Relaxed structures from a DFT study of gaseous Si(allyl)(OMe)3; name: (allyl)trimethoxysilane

They can include metastable forms and fragments. An ion may have rearranged or come apart. Learned potentials proposed many of the starting structures.

The neutral form of Si(allyl)(OMe)3 (6 C, 14 H, 3 O and 1 Si atoms, singlet), relaxed in ωB97X-D3(BJ):
24
pbc="F F F"
Si -0.224 -0.388 -0.329
C 1.326 0.393 -1
C 1.995 1.247 0.039
C 3.099 0.922 0.717
H 1.059 0.99 -1.888
H 1.994 -0.415 -1.34
H 1.5 2.199 0.272
H 3.628 -0.019 0.527
H 3.514 1.584 1.483
C 0.152 -1.077 2.266
O 0.052 -1.428 0.895
H 1.109 -0.57 2.471
H 0.104 -2.001 2.863
H -0.673 -0.412 2.568
C -1.733 1.814 -0.529
O -1.247 0.753 0.272
H -2.208 1.44 -1.452
H -2.482 2.376 0.049
H -0.923 2.51 -0.813
C -2.053 -2.014 -1.401
O -0.898 -1.207 -1.572
H -1.862 -2.834 -0.69
H -2.323 -2.444 -2.378
H -2.906 -1.419 -1.03

The cation of Si(allyl)(OMe)3 (6 C, 14 H, 3 O and 1 Si atoms, charge +1, doublet), relaxed in ωB97X-D3(BJ):
24
pbc="F F F"
Si -0.236 -0.186 0.031
C 1.792 2.491 0.694
C 0.419 2.26 0.831
C -0.405 1.817 -0.226
H 2.386 2.856 1.537
H 2.295 2.313 -0.261
H -0.031 2.379 1.824
H -0.024 1.923 -1.251
H -1.49 1.931 -0.103
C -1.915 -1.107 1.997
O -0.7 -0.499 1.526
H -1.647 -1.875 2.735
H -2.471 -1.566 1.168
H -2.535 -0.339 2.481
C 2.02 -1.641 -0.189
O 1.34 -0.373 -0.242
H 3.077 -1.46 -0.423
H 1.937 -2.076 0.818
H 1.6 -2.338 -0.931
C -1.068 -0.902 -2.467
O -1.24 -0.811 -1.048
H -1.587 -0.064 -2.956
H -1.518 -1.846 -2.804
H -0.001 -0.888 -2.741

The neutral form of Si(allyl)(OMe)2 (5 C, 11 H, 2 O and 1 Si atoms, doublet), relaxed in ωB97X-D3(BJ):
19
pbc="F F F"
Si -0.304 -0.165 0.289
C -0.779 1.425 1.156
C 0.711 1.694 1.109
C 1.404 0.369 0.874
H -1.164 1.261 2.181
H -1.423 2.17 0.664
H 1.173 2.68 0.997
H 2.274 0.39 0.199
H 1.712 -0.132 1.813
C -0.721 -2.815 0.256
O -0.981 -1.545 0.835
H -1.051 -2.846 -0.795
H -1.274 -3.575 0.827
H 0.355 -3.061 0.295
C 0.035 0.871 -2.164
O -0.469 -0.168 -1.346
H -0.192 0.631 -3.214
H 1.128 0.976 -2.057
H -0.434 1.84 -1.918

The cation of Si(allyl)(OMe)2 (5 C, 11 H, 2 O and 1 Si atoms, charge +1, singlet), relaxed in ωB97X-D3(BJ):
19
pbc="F F F"
Si -0.645 -0.132 0.02
C -0.623 1.317 1.115
C 0.901 1.492 1.165
C 1.718 0.586 1.719
H -1.058 1.088 2.099
H -1.134 2.191 0.688
H 1.314 2.381 0.675
H 2.802 0.728 1.716
H 1.334 -0.307 2.228
C -0.717 -2.9 0.097
O -0.804 -1.561 0.647
H -0.574 -2.861 -0.991
H -1.652 -3.417 0.345
H 0.131 -3.402 0.58
C -0.186 1.021 -2.464
O -0.425 -0.06 -1.536
H -0.928 0.939 -3.269
H 0.826 0.899 -2.871
H -0.28 1.996 -1.964

The anion of Si(allyl)(OMe)2 (5 C, 11 H, 2 O and 1 Si atoms, charge -1, singlet), relaxed in ωB97X-D3(BJ):
19
pbc="F F F"
Si -0.031 0.67 -0.945
C 0.477 0.838 0.963
C -0.698 1.129 1.817
C -1.036 2.309 2.368
H 0.928 -0.126 1.254
H 1.241 1.633 1.036
H -1.396 0.289 1.943
H -1.972 2.434 2.924
H -0.395 3.193 2.259
C -1.544 -1.444 -1.718
O -0.913 -0.816 -0.645
H -1.955 -0.714 -2.447
H -0.852 -2.108 -2.281
H -2.382 -2.071 -1.353
C 2.119 -1.073 -1.015
O 1.46 0.027 -1.576
H 2.798 -0.775 -0.189
H 1.411 -1.823 -0.61
H 2.739 -1.571 -1.787
